Relaxed structures from a DFT study of C at the Σ17 (530)[001] symmetric tilt grain boundary in bcc Mo

They can include metastable forms and reference structures, such as a clean host or a free molecule. Learned potentials proposed many of the starting structures, and made any amorphous part.

A periodic cell (CMo144), relaxed in r2SCAN with the first 24 atoms held:
145
Lattice="9.4523 0 0 4.7262 9.186 0 0 0 26.3686" pbc="T T T"
Mo 3.284 4.9 0.523
Mo 6.435 4.9 0.523
Mo 9.585 4.9 0.523
Mo 4.811 7.105 0.649
Mo 7.962 7.105 0.649
Mo 11.112 7.105 0.649
Mo 2.116 0.154 1.606
Mo 5.267 0.154 1.606
Mo 8.418 0.154 1.606
Mo 3.649 2.293 1.946
Mo 6.8 2.293 1.946
Mo 9.951 2.293 1.946
Mo 6.012 6.886 24.422
Mo 9.163 6.886 24.422
Mo 12.314 6.886 24.422
Mo 4.479 4.747 24.763
Mo 7.63 4.747 24.763
Mo 10.781 4.747 24.763
Mo 2.448 2.512 25.72
Mo 5.598 2.512 25.72
Mo 8.749 2.512 25.72
Mo 0.921 0.307 25.845
Mo 4.072 0.307 25.845
Mo 7.223 0.307 25.845
Mo 5.047 4.44 2.575
Mo 8.198 4.44 2.578
Mo 11.349 4.443 2.576
Mo 3.48 6.638 3.037
Mo 6.632 6.637 3.033
Mo 9.784 6.638 3.033
Mo 5.146 8.758 3.642
Mo 8.298 8.756 3.637
Mo 11.447 8.757 3.64
Mo 1.991 1.774 4.171
Mo 5.142 1.77 4.172
Mo 8.293 1.769 4.173
Mo 3.539 3.916 4.695
Mo 6.69 3.915 4.691
Mo 9.842 3.914 4.691
Mo 5.109 6.074 5.221
Mo 8.261 6.076 5.224
Mo 11.414 6.076 5.226
Mo 6.693 8.231 5.776
Mo 9.85 8.23 5.78
Mo 12.999 8.23 5.786
Mo 3.547 1.208 6.306
Mo 6.698 1.21 6.31
Mo 9.847 1.214 6.312
Mo 1.96 3.371 6.864
Mo 5.111 3.367 6.863
Mo 8.265 3.367 6.858
Mo 3.537 5.529 7.385
Mo 6.687 5.526 7.374
Mo 9.841 5.524 7.376
Mo 5.127 7.688 7.928
Mo 8.278 7.683 7.922
Mo 11.432 7.691 7.938
Mo 1.971 0.671 8.464
Mo 5.13 0.666 8.473
Mo 8.27 0.671 8.485
Mo 3.518 2.795 9.003
Mo 6.665 2.801 9.016
Mo 9.814 2.824 9.019
Mo 5.096 4.989 9.527
Mo 8.229 5 9.515
Mo 11.391 5.006 9.535
Mo 9.901 7.133 10.05
Mo 6.715 7.141 10.073
Mo 13.075 7.135 10.138
Mo 0.469 0.146 10.585
Mo 3.616 0.12 10.558
Mo 6.757 0.123 10.642
Mo 1.836 2.287 11.238
Mo 8.164 2.323 11.237
Mo 5.014 2.213 11.284
Mo 3.419 4.356 11.559
Mo 6.523 4.412 11.589
Mo 9.674 4.526 11.612
Mo 8.253 6.669 12.228
Mo 12.14 6.638 12.614
Mo 5.441 6.662 12.582
Mo 10.141 8.581 12.684
Mo 7.011 8.973 12.658
Mo 13.283 8.99 12.681
C 10.138 6.316 13.086
Mo 4.593 4.296 13.71
Mo 7.726 4.28 13.743
Mo 10.924 4.321 13.737
Mo 3.02 2.146 13.911
Mo 6.222 2.068 13.86
Mo 9.356 2.134 13.891
Mo 12.076 9.035 14.804
Mo 5.765 9.062 14.783
Mo 8.898 9.092 14.757
Mo 4.241 6.909 15.162
Mo 7.378 6.91 15.155
Mo 10.539 6.862 15.153
Mo 2.837 4.749 15.808
Mo 9.103 4.728 15.825
Mo 5.97 4.755 15.781
Mo 7.532 2.548 16.244
Mo 4.398 2.561 16.247
Mo 10.693 2.563 16.254
Mo 2.734 0.44 16.828
Mo 5.875 0.427 16.832
Mo 9.034 0.435 16.842
Mo 5.894 7.427 17.362
Mo 9.029 7.429 17.356
Mo 12.195 7.425 17.385
Mo 4.343 5.274 17.907
Mo 7.484 5.274 17.905
Mo 10.64 5.278 17.907
Mo 2.764 3.11 18.439
Mo 5.916 3.106 18.432
Mo 9.064 3.108 18.445
Mo 1.177 0.955 18.985
Mo 4.329 0.955 18.984
Mo 7.478 0.956 18.984
Mo 4.328 7.98 19.511
Mo 7.478 7.98 19.505
Mo 10.627 7.978 19.507
Mo 5.91 5.818 20.064
Mo 9.061 5.821 20.063
Mo 12.212 5.816 20.067
Mo 4.334 3.648 20.591
Mo 7.485 3.649 20.589
Mo 10.636 3.65 20.59
Mo 2.751 1.494 21.142
Mo 5.902 1.495 21.141
Mo 9.053 1.494 21.146
Mo 5.905 8.519 21.677
Mo 9.055 8.518 21.677
Mo 12.205 8.52 21.675
Mo 4.359 6.372 22.201
Mo 7.509 6.372 22.199
Mo 10.66 6.372 22.201
Mo 2.788 4.169 22.73
Mo 5.938 4.17 22.728
Mo 9.089 4.171 22.728
Mo 1.12 2.048 23.335
Mo 4.271 2.048 23.336
Mo 7.422 2.049 23.334
Mo 7.413 9.038 23.79
Mo 10.564 9.039 23.791
Mo 13.715 9.038 23.793

A periodic cell (CMo144), relaxed in r2SCAN with the first 24 atoms held:
145
Lattice="9.4523 0 0 4.7262 9.186 0 0 0 26.3686" pbc="T T T"
Mo 3.284 4.9 0.523
Mo 6.435 4.9 0.523
Mo 9.585 4.9 0.523
Mo 4.811 7.105 0.649
Mo 7.962 7.105 0.649
Mo 11.112 7.105 0.649
Mo 2.116 0.154 1.606
Mo 5.267 0.154 1.606
Mo 8.418 0.154 1.606
Mo 3.649 2.293 1.946
Mo 6.8 2.293 1.946
Mo 9.951 2.293 1.946
Mo 6.012 6.886 24.422
Mo 9.163 6.886 24.422
Mo 12.314 6.886 24.422
Mo 4.479 4.747 24.763
Mo 7.63 4.747 24.763
Mo 10.781 4.747 24.763
Mo 2.448 2.512 25.72
Mo 5.598 2.512 25.72
Mo 8.749 2.512 25.72
Mo 0.921 0.307 25.845
Mo 4.072 0.307 25.845
Mo 7.223 0.307 25.845
Mo 5.047 4.447 2.576
Mo 8.199 4.446 2.576
Mo 11.349 4.448 2.576
Mo 3.482 6.644 3.032
Mo 6.631 6.643 3.031
Mo 9.782 6.644 3.031
Mo 5.145 8.764 3.64
Mo 8.296 8.764 3.641
Mo 11.447 8.763 3.639
Mo 1.991 1.78 4.168
Mo 5.143 1.78 4.169
Mo 8.294 1.781 4.17
Mo 3.542 3.925 4.69
Mo 6.691 3.925 4.69
Mo 9.843 3.926 4.691
Mo 5.115 6.09 5.226
Mo 8.265 6.087 5.22
Mo 11.417 6.088 5.221
Mo 6.698 8.243 5.775
Mo 9.854 8.242 5.779
Mo 13.002 8.243 5.779
Mo 3.549 1.224 6.303
Mo 6.703 1.226 6.302
Mo 9.852 1.226 6.311
Mo 1.963 3.385 6.853
Mo 5.116 3.382 6.857
Mo 8.265 3.388 6.859
Mo 3.542 5.542 7.372
Mo 6.687 5.543 7.374
Mo 9.842 5.546 7.374
Mo 5.123 7.704 7.939
Mo 8.269 7.701 7.914
Mo 11.44 7.707 7.925
Mo 1.968 0.688 8.466
Mo 5.127 0.682 8.464
Mo 8.281 0.694 8.466
Mo 3.526 2.82 8.998
Mo 6.665 2.826 9.006
Mo 9.818 2.847 9.021
Mo 5.099 5.016 9.531
Mo 8.235 5.015 9.527
Mo 11.415 5.011 9.494
Mo 9.889 7.145 10.088
Mo 13.042 7.15 10.099
Mo 6.734 7.156 10.088
Mo 3.607 0.142 10.561
Mo 0.455 0.166 10.586
Mo 6.786 0.184 10.57
Mo 1.846 2.308 11.227
Mo 8.175 2.321 11.238
Mo 5.002 2.261 11.262
Mo 3.426 4.404 11.553
Mo 6.527 4.412 11.598
Mo 9.714 4.59 11.602
C 10.127 6.654 12.138
Mo 5.325 6.672 12.415
Mo 8.128 6.674 12.503
Mo 10.166 8.695 12.608
Mo 13.234 8.86 12.649
Mo 6.955 8.995 12.634
Mo 11.982 6.465 13.035
Mo 10.899 4.162 13.746
Mo 4.62 4.27 13.711
Mo 7.766 4.255 13.725
Mo 3.043 2.116 13.895
Mo 6.181 2.051 13.915
Mo 9.334 2.054 13.881
Mo 5.761 9.026 14.784
Mo 8.92 9.032 14.75
Mo 12.062 9.041 14.802
Mo 7.364 6.881 15.112
Mo 4.27 6.891 15.195
Mo 10.538 6.879 15.223
Mo 2.833 4.729 15.783
Mo 5.973 4.723 15.8
Mo 9.127 4.717 15.808
Mo 7.541 2.536 16.246
Mo 4.392 2.544 16.252
Mo 10.694 2.526 16.27
Mo 2.743 0.412 16.823
Mo 5.878 0.42 16.84
Mo 9.035 0.419 16.848
Mo 5.887 7.404 17.377
Mo 9.038 7.408 17.371
Mo 12.187 7.406 17.372
Mo 4.341 5.258 17.909
Mo 7.492 5.258 17.903
Mo 10.646 5.251 17.912
Mo 2.769 3.092 18.439
Mo 5.92 3.094 18.442
Mo 9.071 3.093 18.446
Mo 1.183 0.939 18.988
Mo 4.331 0.941 18.986
Mo 7.482 0.94 18.987
Mo 4.336 7.967 19.516
Mo 7.483 7.964 19.506
Mo 10.631 7.965 19.514
Mo 5.913 5.801 20.069
Mo 9.065 5.804 20.07
Mo 12.216 5.806 20.067
Mo 4.337 3.636 20.594
Mo 7.487 3.638 20.592
Mo 10.639 3.636 20.594
Mo 2.754 1.483 21.143
Mo 5.904 1.484 21.145
Mo 9.055 1.484 21.147
Mo 5.904 8.509 21.677
Mo 9.055 8.51 21.678
Mo 12.205 8.51 21.682
Mo 4.358 6.364 22.202
Mo 7.511 6.365 22.201
Mo 10.66 6.363 22.201
Mo 2.789 4.162 22.731
Mo 5.94 4.162 22.731
Mo 9.091 4.162 22.732
Mo 1.123 2.043 23.337
Mo 4.273 2.043 23.337
Mo 7.425 2.043 23.337
Mo 7.415 9.033 23.793
Mo 10.566 9.033 23.792
Mo 13.717 9.033 23.792

A periodic cell (CMo144), relaxed in r2SCAN with the first 24 atoms held:
145
Lattice="9.4523 0 0 4.7262 9.186 0 0 0 26.3686" pbc="T T T"
Mo 3.284 4.9 0.523
Mo 6.435 4.9 0.523
Mo 9.585 4.9 0.523
Mo 4.811 7.105 0.649
Mo 7.962 7.105 0.649
Mo 11.112 7.105 0.649
Mo 2.116 0.154 1.606
Mo 5.267 0.154 1.606
Mo 8.418 0.154 1.606
Mo 3.649 2.293 1.946
Mo 6.8 2.293 1.946
Mo 9.951 2.293 1.946
Mo 6.012 6.886 24.422
Mo 9.163 6.886 24.422
Mo 12.314 6.886 24.422
Mo 4.479 4.747 24.763
Mo 7.63 4.747 24.763
Mo 10.781 4.747 24.763
Mo 2.448 2.512 25.72
Mo 5.598 2.512 25.72
Mo 8.749 2.512 25.72
Mo 0.921 0.307 25.845
Mo 4.072 0.307 25.845
Mo 7.223 0.307 25.845
Mo 5.051 4.413 2.574
Mo 8.203 4.416 2.58
Mo 11.353 4.415 2.576
Mo 3.488 6.606 3.035
Mo 6.64 6.598 3.019
Mo 9.791 6.603 3.035
Mo 5.145 8.712 3.627
Mo 8.3 8.71 3.626
Mo 11.447 8.714 3.632
Mo 1.99 1.731 4.174
Mo 5.147 1.729 4.174
Mo 8.288 1.728 4.174
Mo 3.543 3.862 4.697
Mo 6.694 3.861 4.701
Mo 9.843 3.862 4.701
Mo 5.111 6.002 5.22
Mo 8.265 6.005 5.232
Mo 11.412 6.007 5.231
Mo 6.697 8.12 5.727
Mo 9.851 8.152 5.778
Mo 12.995 8.156 5.776
Mo 3.566 1.139 6.274
Mo 6.697 1.141 6.309
Mo 9.83 1.145 6.287
Mo 1.96 3.292 6.88
Mo 5.115 3.295 6.879
Mo 8.265 3.292 6.882
Mo 3.536 5.432 7.4
Mo 6.695 5.431 7.406
Mo 9.843 5.426 7.412
Mo 5.116 7.55 7.899
Mo 8.3 7.561 7.923
Mo 11.432 7.584 7.926
Mo 1.99 0.455 8.254
Mo 5.133 0.582 8.458
Mo 8.278 0.582 8.455
Mo 3.478 2.701 9.053
Mo 6.663 2.704 9.056
Mo 9.871 2.675 9.124
Mo 5.064 4.9 9.563
Mo 8.227 4.889 9.571
Mo 11.369 4.951 9.56
C 1.986 1.518 10.043
Mo 3.613 7.019 10.138
Mo 6.779 7.004 10.137
Mo 9.912 7.048 10.144
Mo 5.248 9.15 10.444
Mo 3.603 0.073 10.527
Mo 11.518 9.182 10.526
Mo 4.906 2.241 11.394
Mo 8.002 2.156 11.406
Mo 9.649 4.346 11.625
Mo 3.311 4.351 11.612
Mo 6.481 4.364 11.609
Mo 1.481 1.991 11.995
Mo 8.663 6.627 12.585
Mo 5.475 6.676 12.578
Mo 11.795 6.688 12.642
Mo 10.292 8.905 12.647
Mo 13.497 8.908 12.615
Mo 7.205 8.758 12.69
Mo 4.495 4.377 13.74
Mo 7.65 4.372 13.763
Mo 10.807 4.429 13.782
Mo 6.042 2.224 14.042
Mo 2.918 2.235 14.139
Mo 9.153 2.243 14.132
Mo 1.088 0.042 14.702
Mo 4.244 0.001 14.748
Mo 7.394 0.019 14.712
Mo 4.264 7.043 15.138
Mo 7.412 7.017 15.168
Mo 10.565 7.037 15.153
Mo 2.807 4.899 15.81
Mo 5.947 4.893 15.79
Mo 9.099 4.901 15.809
Mo 4.379 2.679 16.306
Mo 7.517 2.68 16.308
Mo 10.677 2.692 16.311
Mo 2.751 0.529 16.842
Mo 5.909 0.53 16.834
Mo 9.056 0.531 16.829
Mo 9.047 7.546 17.37
Mo 5.895 7.551 17.352
Mo 12.203 7.552 17.357
Mo 4.343 5.388 17.911
Mo 7.488 5.384 17.915
Mo 10.642 5.387 17.916
Mo 5.919 3.205 18.446
Mo 2.771 3.207 18.456
Mo 9.066 3.206 18.452
Mo 1.181 1.039 18.994
Mo 4.334 1.037 18.999
Mo 7.487 1.035 18.994
Mo 4.333 8.06 19.515
Mo 7.482 8.059 19.516
Mo 10.635 8.06 19.516
Mo 5.915 5.897 20.065
Mo 9.067 5.896 20.069
Mo 12.218 5.898 20.066
Mo 4.339 3.718 20.596
Mo 7.49 3.716 20.599
Mo 10.64 3.718 20.599
Mo 2.753 1.55 21.153
Mo 5.903 1.553 21.152
Mo 9.055 1.552 21.151
Mo 5.903 8.571 21.682
Mo 9.054 8.571 21.682
Mo 12.205 8.571 21.68
Mo 4.362 6.417 22.205
Mo 7.513 6.417 22.207
Mo 10.663 6.417 22.207
Mo 2.789 4.21 22.724
Mo 5.94 4.21 22.726
Mo 9.091 4.21 22.725
Mo 1.117 2.078 23.338
Mo 4.268 2.077 23.337
Mo 7.418 2.077 23.339
Mo 7.411 9.063 23.794
Mo 10.562 9.064 23.794
Mo 13.713 9.063 23.794

A periodic cell (CMo144), relaxed in r2SCAN with the first 24 atoms held:
145
Lattice="9.4523 0 0 4.7262 9.186 0 0 0 26.3686" pbc="T T T"
Mo 3.284 4.9 0.523
Mo 6.435 4.9 0.523
Mo 9.585 4.9 0.523
Mo 4.811 7.105 0.649
Mo 7.962 7.105 0.649
Mo 11.112 7.105 0.649
Mo 2.116 0.154 1.606
Mo 5.267 0.154 1.606
Mo 8.418 0.154 1.606
Mo 3.649 2.293 1.946
Mo 6.8 2.293 1.946
Mo 9.951 2.293 1.946
Mo 6.012 6.886 24.422
Mo 9.163 6.886 24.422
Mo 12.314 6.886 24.422
Mo 4.479 4.747 24.763
Mo 7.63 4.747 24.763
Mo 10.781 4.747 24.763
Mo 2.448 2.512 25.72
Mo 5.598 2.512 25.72
Mo 8.749 2.512 25.72
Mo 0.921 0.307 25.845
Mo 4.072 0.307 25.845
Mo 7.223 0.307 25.845
Mo 5.049 4.423 2.571
Mo 8.2 4.423 2.572
Mo 11.35 4.423 2.573
Mo 3.483 6.617 3.03
Mo 6.635 6.615 3.027
Mo 9.787 6.617 3.031
Mo 5.146 8.728 3.629
Mo 8.298 8.728 3.629
Mo 11.448 8.729 3.632
Mo 1.992 1.741 4.17
Mo 5.144 1.742 4.168
Mo 8.293 1.742 4.168
Mo 3.543 3.882 4.69
Mo 6.694 3.88 4.693
Mo 9.845 3.882 4.69
Mo 5.111 6.031 5.218
Mo 8.263 6.033 5.219
Mo 11.414 6.033 5.221
Mo 6.701 8.172 5.762
Mo 9.85 8.181 5.773
Mo 13.001 8.182 5.771
Mo 3.553 1.161 6.29
Mo 6.701 1.164 6.299
Mo 9.852 1.159 6.293
Mo 1.963 3.32 6.861
Mo 5.116 3.322 6.861
Mo 8.263 3.32 6.858
Mo 3.541 5.47 7.386
Mo 6.693 5.47 7.39
Mo 9.842 5.471 7.388
Mo 5.133 7.603 7.908
Mo 8.286 7.61 7.912
Mo 11.435 7.61 7.919
Mo 1.988 0.578 8.408
Mo 5.135 0.602 8.45
Mo 8.282 0.602 8.445
Mo 3.525 2.738 8.997
Mo 6.666 2.748 9.019
Mo 9.802 2.74 9
Mo 8.225 4.936 9.538
Mo 11.377 4.934 9.54
Mo 5.065 4.927 9.556
Mo 6.767 7.044 10.118
Mo 9.923 7.046 10.138
Mo 13.077 7.051 10.117
Mo 3.673 0.001 10.528
Mo 6.791 0.054 10.526
Mo 5.208 9.18 10.507
Mo 1.914 2.037 11.077
Mo 8.104 2.204 11.245
Mo 4.978 2.215 11.274
Mo 9.656 4.315 11.616
Mo 6.505 4.378 11.599
Mo 3.288 4.347 11.651
Mo 11.754 6.76 12.465
Mo 5.466 6.687 12.571
Mo 8.617 6.672 12.585
Mo 7.109 8.832 12.648
Mo 10.223 8.922 12.641
Mo 13.397 8.906 12.645
C 10.96 3.083 12.746
Mo 4.568 4.361 13.747
Mo 7.686 4.37 13.749
Mo 9.333 2.226 13.937
Mo 10.842 4.753 13.879
Mo 2.908 2.197 13.991
Mo 6.094 2.196 13.999
Mo 5.78 9.129 14.739
Mo 12.081 9.157 14.741
Mo 8.928 9.159 14.754
Mo 4.22 6.977 15.136
Mo 7.377 6.983 15.163
Mo 10.501 7.061 15.194
Mo 5.958 4.846 15.807
Mo 2.845 4.818 15.893
Mo 9.07 4.847 15.851
Mo 4.394 2.638 16.294
Mo 7.53 2.638 16.269
Mo 10.679 2.663 16.261
Mo 2.736 0.513 16.833
Mo 5.891 0.514 16.835
Mo 9.042 0.505 16.819
Mo 5.88 7.511 17.362
Mo 9.023 7.522 17.389
Mo 12.189 7.511 17.368
Mo 7.482 5.35 17.921
Mo 4.35 5.352 17.935
Mo 10.632 5.356 17.933
Mo 2.764 3.164 18.469
Mo 5.916 3.173 18.452
Mo 9.062 3.168 18.455
Mo 1.177 1.02 18.986
Mo 4.33 1.016 18.997
Mo 7.481 1.013 18.988
Mo 4.327 8.039 19.514
Mo 7.475 8.038 19.517
Mo 10.63 8.04 19.519
Mo 5.91 5.875 20.075
Mo 9.06 5.873 20.075
Mo 12.212 5.875 20.075
Mo 4.335 3.696 20.602
Mo 7.486 3.695 20.598
Mo 10.636 3.696 20.602
Mo 2.749 1.532 21.155
Mo 5.901 1.534 21.15
Mo 9.052 1.534 21.151
Mo 5.9 8.559 21.681
Mo 9.051 8.557 21.683
Mo 12.204 8.557 21.682
Mo 4.36 6.404 22.208
Mo 7.51 6.404 22.208
Mo 10.662 6.405 22.208
Mo 2.788 4.197 22.729
Mo 5.939 4.197 22.731
Mo 9.089 4.197 22.729
Mo 1.116 2.069 23.34
Mo 4.269 2.068 23.341
Mo 7.419 2.068 23.339
Mo 7.411 9.055 23.795
Mo 10.563 9.056 23.794
Mo 13.713 9.056 23.794

A periodic cell (CMo144), relaxed in r2SCAN with the first 24 atoms held:
145
Lattice="9.4523 0 0 4.7262 9.186 0 0 0 26.3686" pbc="T T T"
Mo 3.284 4.9 0.523
Mo 6.435 4.9 0.523
Mo 9.585 4.9 0.523
Mo 4.811 7.105 0.649
Mo 7.962 7.105 0.649
Mo 11.112 7.105 0.649
Mo 2.116 0.154 1.606
Mo 5.267 0.154 1.606
Mo 8.418 0.154 1.606
Mo 3.649 2.293 1.946
Mo 6.8 2.293 1.946
Mo 9.951 2.293 1.946
Mo 6.012 6.886 24.422
Mo 9.163 6.886 24.422
Mo 12.314 6.886 24.422
Mo 4.479 4.747 24.763
Mo 7.63 4.747 24.763
Mo 10.781 4.747 24.763
Mo 2.448 2.512 25.72
Mo 5.598 2.512 25.72
Mo 8.749 2.512 25.72
Mo 0.921 0.307 25.845
Mo 4.072 0.307 25.845
Mo 7.223 0.307 25.845
Mo 5.042 4.464 2.574
Mo 8.192 4.463 2.572
Mo 11.344 4.463 2.574
Mo 3.475 6.664 3.031
Mo 6.626 6.664 3.033
Mo 9.776 6.663 3.033
Mo 5.144 8.79 3.643
Mo 8.295 8.791 3.642
Mo 11.446 8.79 3.642
Mo 1.992 1.81 4.166
Mo 5.143 1.811 4.165
Mo 8.293 1.811 4.165
Mo 3.536 3.962 4.688
Mo 6.687 3.963 4.687
Mo 9.838 3.962 4.69
Mo 5.111 6.126 5.219
Mo 8.261 6.128 5.216
Mo 11.413 6.127 5.217
Mo 6.698 8.291 5.776
Mo 9.849 8.289 5.774
Mo 12.999 8.29 5.772
Mo 3.545 1.279 6.306
Mo 6.696 1.279 6.301
Mo 9.848 1.278 6.304
Mo 1.961 3.442 6.853
Mo 5.11 3.441 6.854
Mo 8.262 3.442 6.854
Mo 3.536 5.606 7.375
Mo 6.687 5.605 7.372
Mo 9.84 5.603 7.373
Mo 5.124 7.771 7.922
Mo 8.271 7.771 7.927
Mo 11.418 7.771 7.918
Mo 1.969 0.761 8.467
Mo 5.115 0.756 8.46
Mo 8.269 0.758 8.458
Mo 3.524 2.917 9.018
Mo 6.674 2.917 8.997
Mo 9.829 2.92 9.003
Mo 5.099 5.083 9.527
Mo 8.257 5.089 9.531
Mo 11.411 5.088 9.535
Mo 6.732 7.236 10.077
Mo 9.878 7.233 10.064
Mo 13.037 7.243 10.07
Mo 3.572 0.249 10.601
Mo 0.438 0.273 10.583
Mo 6.734 0.266 10.563
Mo 1.885 2.403 11.232
Mo 5.032 2.373 11.194
Mo 8.187 2.394 11.217
Mo 6.586 4.548 11.614
Mo 9.741 4.572 11.62
Mo 3.432 4.582 11.665
Mo 5.252 6.771 12.215
Mo 11.499 6.791 12.24
Mo 8.421 6.761 12.371
Mo 10.025 8.919 12.612
Mo 13.17 8.959 12.616
Mo 6.857 8.923 12.668
Mo 9.459 2.036 13.632
Mo 4.8 4.096 13.693
Mo 7.885 4.237 13.711
Mo 11.065 4.273 13.731
Mo 6.29 1.987 13.836
Mo 3.104 2.067 13.776
Mo 3.832 6.459 14.379
Mo 5.638 8.776 14.831
Mo 12.04 8.922 14.79
Mo 8.89 9.017 14.774
Mo 7.649 6.752 15.039
Mo 10.522 6.775 15.088
C 5.621 6.773 15.352
Mo 9.186 4.574 15.812
Mo 5.984 4.725 15.816
Mo 2.835 4.545 15.895
Mo 1.255 2.417 16.211
Mo 4.414 2.446 16.247
Mo 7.559 2.462 16.235
Mo 2.723 0.329 16.825
Mo 5.871 0.335 16.828
Mo 8.995 0.362 16.857
Mo 5.899 7.325 17.374
Mo 9.046 7.332 17.367
Mo 12.198 7.323 17.354
Mo 4.332 5.189 17.941
Mo 7.515 5.184 17.907
Mo 10.645 5.192 17.912
Mo 5.93 3.033 18.43
Mo 9.083 3.022 18.446
Mo 2.771 3.004 18.465
Mo 1.185 0.877 18.983
Mo 4.338 0.878 18.979
Mo 7.48 0.886 18.982
Mo 4.325 7.915 19.509
Mo 7.493 7.912 19.515
Mo 10.641 7.908 19.497
Mo 5.916 5.754 20.071
Mo 9.068 5.753 20.07
Mo 12.215 5.752 20.073
Mo 4.342 3.59 20.595
Mo 7.49 3.591 20.592
Mo 10.639 3.588 20.595
Mo 2.755 1.439 21.149
Mo 5.902 1.444 21.136
Mo 9.054 1.444 21.147
Mo 5.906 8.473 21.673
Mo 9.06 8.475 21.676
Mo 12.21 8.473 21.673
Mo 4.358 6.335 22.197
Mo 7.511 6.333 22.195
Mo 10.659 6.337 22.194
Mo 2.79 4.135 22.736
Mo 5.939 4.135 22.736
Mo 9.091 4.135 22.737
Mo 1.13 2.023 23.336
Mo 4.282 2.024 23.337
Mo 7.431 2.024 23.335
Mo 7.42 9.014 23.792
Mo 10.57 9.018 23.79
Mo 13.721 9.015 23.793

A periodic cell (CMo144), relaxed in r2SCAN with the first 24 atoms held:
145
Lattice="9.4523 0 0 4.7262 9.186 0 0 0 26.3686" pbc="T T T"
Mo 3.284 4.9 0.523
Mo 6.435 4.9 0.523
Mo 9.585 4.9 0.523
Mo 4.811 7.105 0.649
Mo 7.962 7.105 0.649
Mo 11.112 7.105 0.649
Mo 2.116 0.154 1.606
Mo 5.267 0.154 1.606
Mo 8.418 0.154 1.606
Mo 3.649 2.293 1.946
Mo 6.8 2.293 1.946
Mo 9.951 2.293 1.946
Mo 6.012 6.886 24.422
Mo 9.163 6.886 24.422
Mo 12.314 6.886 24.422
Mo 4.479 4.747 24.763
Mo 7.63 4.747 24.763
Mo 10.781 4.747 24.763
Mo 2.448 2.512 25.72
Mo 5.598 2.512 25.72
Mo 8.749 2.512 25.72
Mo 0.921 0.307 25.845
Mo 4.072 0.307 25.845
Mo 7.223 0.307 25.845
Mo 5.045 4.439 2.576
Mo 8.195 4.44 2.575
Mo 11.347 4.439 2.576
Mo 3.479 6.634 3.036
Mo 6.63 6.634 3.034
Mo 9.781 6.634 3.034
Mo 5.143 8.75 3.637
Mo 8.294 8.75 3.639
Mo 11.445 8.75 3.638
Mo 1.988 1.766 4.169
Mo 5.138 1.765 4.17
Mo 8.29 1.767 4.169
Mo 3.536 3.909 4.69
Mo 6.686 3.909 4.691
Mo 9.838 3.91 4.691
Mo 5.107 6.069 5.223
Mo 8.259 6.069 5.225
Mo 11.409 6.07 5.226
Mo 6.693 8.22 5.778
Mo 9.844 8.22 5.78
Mo 12.993 8.221 5.78
Mo 3.543 1.199 6.305
Mo 6.691 1.196 6.302
Mo 9.843 1.196 6.3
Mo 1.956 3.361 6.857
Mo 5.111 3.361 6.858
Mo 8.258 3.359 6.86
Mo 3.533 5.521 7.381
Mo 6.685 5.52 7.38
Mo 9.835 5.523 7.383
Mo 5.118 7.67 7.928
Mo 8.27 7.673 7.933
Mo 11.419 7.676 7.938
Mo 1.966 0.644 8.465
Mo 5.115 0.648 8.473
Mo 8.262 0.65 8.472
Mo 3.513 2.794 8.996
Mo 6.669 2.792 8.992
Mo 9.815 2.79 8.987
Mo 5.086 4.995 9.527
Mo 8.238 4.989 9.532
Mo 11.386 4.997 9.527
Mo 6.746 7.092 10.109
Mo 9.892 7.112 10.132
Mo 13.043 7.113 10.122
Mo 0.449 0.103 10.57
Mo 3.601 0.108 10.592
Mo 6.75 0.116 10.598
Mo 1.838 2.273 11.177
Mo 5.024 2.28 11.197
Mo 8.15 2.265 11.246
Mo 3.399 4.443 11.554
Mo 6.542 4.409 11.569
Mo 9.687 4.398 11.569
Mo 5.396 6.609 12.52
Mo 11.705 6.653 12.519
Mo 8.589 6.629 12.568
Mo 6.915 8.741 12.623
Mo 13.257 8.856 12.638
Mo 10.09 8.833 12.657
Mo 3.258 1.797 13.346
Mo 4.532 4.23 13.742
Mo 10.896 4.24 13.731
Mo 7.731 4.272 13.714
Mo 6.236 2.054 13.814
Mo 9.289 2.087 13.887
C 2.899 3.166 14.813
Mo 8.919 8.992 14.823
Mo 12.073 9.026 14.787
Mo 5.755 9.053 14.788
Mo 4.254 6.927 15.126
Mo 7.382 6.881 15.145
Mo 10.529 6.9 15.133
Mo 5.977 4.753 15.767
Mo 9.127 4.755 15.775
Mo 2.814 4.939 15.894
Mo 4.346 2.538 16.188
Mo 7.536 2.55 16.233
Mo 10.742 2.549 16.196
Mo 5.886 0.422 16.836
Mo 9.034 0.433 16.838
Mo 2.723 0.389 16.866
Mo 5.886 7.419 17.375
Mo 9.042 7.415 17.387
Mo 12.191 7.466 17.399
Mo 4.366 5.282 17.921
Mo 7.493 5.27 17.894
Mo 10.627 5.284 17.92
Mo 2.774 3.119 18.431
Mo 5.929 3.11 18.434
Mo 9.077 3.112 18.423
Mo 1.185 0.965 18.979
Mo 4.339 0.966 18.976
Mo 7.489 0.967 18.985
Mo 4.335 7.985 19.517
Mo 7.484 7.977 19.518
Mo 10.634 7.986 19.519
Mo 5.923 5.819 20.07
Mo 9.065 5.817 20.069
Mo 12.219 5.824 20.072
Mo 4.341 3.649 20.589
Mo 10.639 3.648 20.591
Mo 7.49 3.653 20.589
Mo 2.755 1.5 21.141
Mo 5.905 1.499 21.142
Mo 9.055 1.501 21.139
Mo 5.907 8.525 21.676
Mo 9.056 8.524 21.676
Mo 12.208 8.524 21.678
Mo 4.361 6.373 22.203
Mo 7.51 6.372 22.198
Mo 10.66 6.373 22.202
Mo 2.791 4.171 22.728
Mo 5.941 4.17 22.729
Mo 9.093 4.17 22.729
Mo 1.126 2.05 23.338
Mo 7.427 2.05 23.333
Mo 4.275 2.05 23.336
Mo 7.417 9.039 23.789
Mo 10.567 9.039 23.791
Mo 13.718 9.04 23.79
